Relaxed crystal structures

MgCl2·2H2O (C2/m), relaxed in rev-vdW-DF2:
{"group": "C2/m", "cell": {"a": 7.332, "b": 8.509, "c": 3.665, "beta": 99.54}, "sites": [["Mg", "2a", 0, 0, 0], ["O", "4g", 0, 0.2388, 0], ["H", "8j", 0.0856, 0.3081, 0.1624], ["Cl", "4i", 0.243, 0, 0.5655]]}

Mg(OH)Cl (P63mc), relaxed in rev-vdW-DF2:
{"group": "P6_3mc", "cell": {"a": 3.383, "c": 10.344}, "sites": [["Mg", "2b", "1/3", "2/3", 0], ["O", "2a", 0, 0, 0.0745], ["H", "2a", 0, 0, 0.1693], ["Cl", "2b", "1/3", "2/3", 0.3402]]}

Mg(OH)Cl (P21/m), relaxed in rev-vdW-DF2:
{"group": "P2_1/m", "cell": {"a": 5.873, "b": 3.4, "c": 5.989, "beta": 109.1}, "sites": [["Mg", "2e", 0.7784, 0.25, -0.0145], ["O", "2e", 0.1428, 0.25, 0.1692], ["H", "2e", 0.1984, 0.25, 0.3423], ["Cl", "2e", 0.6672, 0.75, 0.2573]]}

Mg(OH)Cl (R3m), relaxed in rev-vdW-DF2:
{"group": "R3m", "cell": {"a": 3.38, "c": 15.568}, "sites": [["Mg", "3a", 0, 0, 0], ["O", "3a", 0, 0, 0.7163], ["H", "3a", 0, 0, 0.7793], ["Cl", "3a", 0, 0, 0.227]]}

Mg(OH)2 (Cmc21), relaxed in rev-vdW-DF2:
{"group": "Cmc2_1", "cell": {"a": 3.139, "b": 11.227, "c": 4.462}, "sites": [["Mg", "4a", 0, 0.1831, 0], ["O", "4a", 0, 0.5691, 0.0072], ["O", "4a", 0, 0.8077, 1.0105], ["H", "4a", 0, 0.5174, 0.1898], ["H", "4a", 0, 0.8948, 1.0012]]}

Mg2(OH)3Cl (Pm), relaxed in rev-vdW-DF2:
{"group": "Pm", "cell": {"a": 5.605, "b": 3.258, "c": 5.415, "beta": 90.47}, "sites": [["Mg", "1a", 0, 0, 0], ["Mg", "1b", 0.5258, 0.5, 0.005], ["Cl", "1a", 0.35, 0, 0.3226], ["O", "1b", 0.8471, 0.5, 0.1875], ["H", "1b", 0.8499, 0.5, 0.3665], ["O", "1a", 0.6685, 0, 0.8223], ["H", "1a", 0.6218, 0, 0.6481], ["O", "1b", 0.1877, 0.5, 0.8454], ["H", "1b", 0.212, 0.5, 0.667]]}

Mg(OH)2·H2O (C2), relaxed in rev-vdW-DF2:
{"group": "C2", "cell": {"a": 5.491, "b": 3.141, "c": 9.27, "beta": 125.21}, "sites": [["Mg", "2a", 0, 0, 0], ["O", "4c", 0.4643, -0.0048, 0.1384], ["H", "4c", 0.6304, 0.0358, 0.2608], ["O", "2b", 0, 0.194, 0.5], ["H", "4c", 0.5305, 0.8858, 0.4284]]}

Mg(OH)2·H2O (P1), relaxed in rev-vdW-DF2:
{"group": "P1", "cell": {"a": 3.151, "b": 3.209, "c": 7.419, "alpha": 91.55, "beta": 99.05, "gamma": 120.42}, "sites": [["Mg", "1a", 0, 0, 0], ["O", "1a", 0.4447, 0.7514, 0.1589], ["H", "1a", 0.5117, 0.6214, 0.2705], ["O", "1a", 0.6633, 0.3662, 0.478], ["H", "1a", 0.6067, 0.147, 0.3672], ["H", "1a", 0.0287, 0.553, 0.5188], ["O", "1a", 0.5973, 0.2884, 0.868], ["H", "1a", 0.5555, 0.2638, 0.7345]]}

MgCl2·H2O (Pmn21), relaxed in rev-vdW-DF2:
{"group": "Pmn2_1", "cell": {"a": 3.635, "b": 8.423, "c": 6.075}, "sites": [["Mg", "2a", 0, 0.1782, 0], ["Cl", "2a", 0, 0.0092, 0.3626], ["Cl", "2a", 0, 0.663, 0.6678], ["O", "2a", 0, 0.2919, 0.7087], ["H", "2a", 0, 0.4068, 0.6784], ["H", "2a", 0, 0.2342, 0.5684]]}

MgCl2·H2O (P21), relaxed in rev-vdW-DF2:
{"group": "P2_1", "cell": {"a": 3.631, "b": 6.075, "c": 8.311, "beta": 97.61}, "sites": [["Mg", "2a", 0.1885, 0, 0.3169], ["O", "2a", 0.1462, 0.7067, 0.1991], ["H", "2a", 0.1825, 0.5714, 0.2643], ["H", "2a", 0.2458, 0.6798, 0.096], ["Cl", "2a", 0.2474, 0.3612, 0.4916], ["Cl", "2a", 0.3613, 0.667, 0.8442]]}

MgCl2·H2O (P21), relaxed in r2SCAN:
{"group": "P2_1", "cell": {"a": 3.624, "b": 6.079, "c": 8.347, "beta": 96.75}, "sites": [["Mg", "2a", 0.1957, 0, 0.3196], ["O", "2a", 0.1588, 0.7098, 0.2018], ["H", "2a", 0.1911, 0.5739, 0.2628], ["H", "2a", 0.2485, 0.6845, 0.0979], ["Cl", "2a", 0.2475, 0.3587, 0.4926], ["Cl", "2a", 0.3493, 0.6629, 0.841]]}
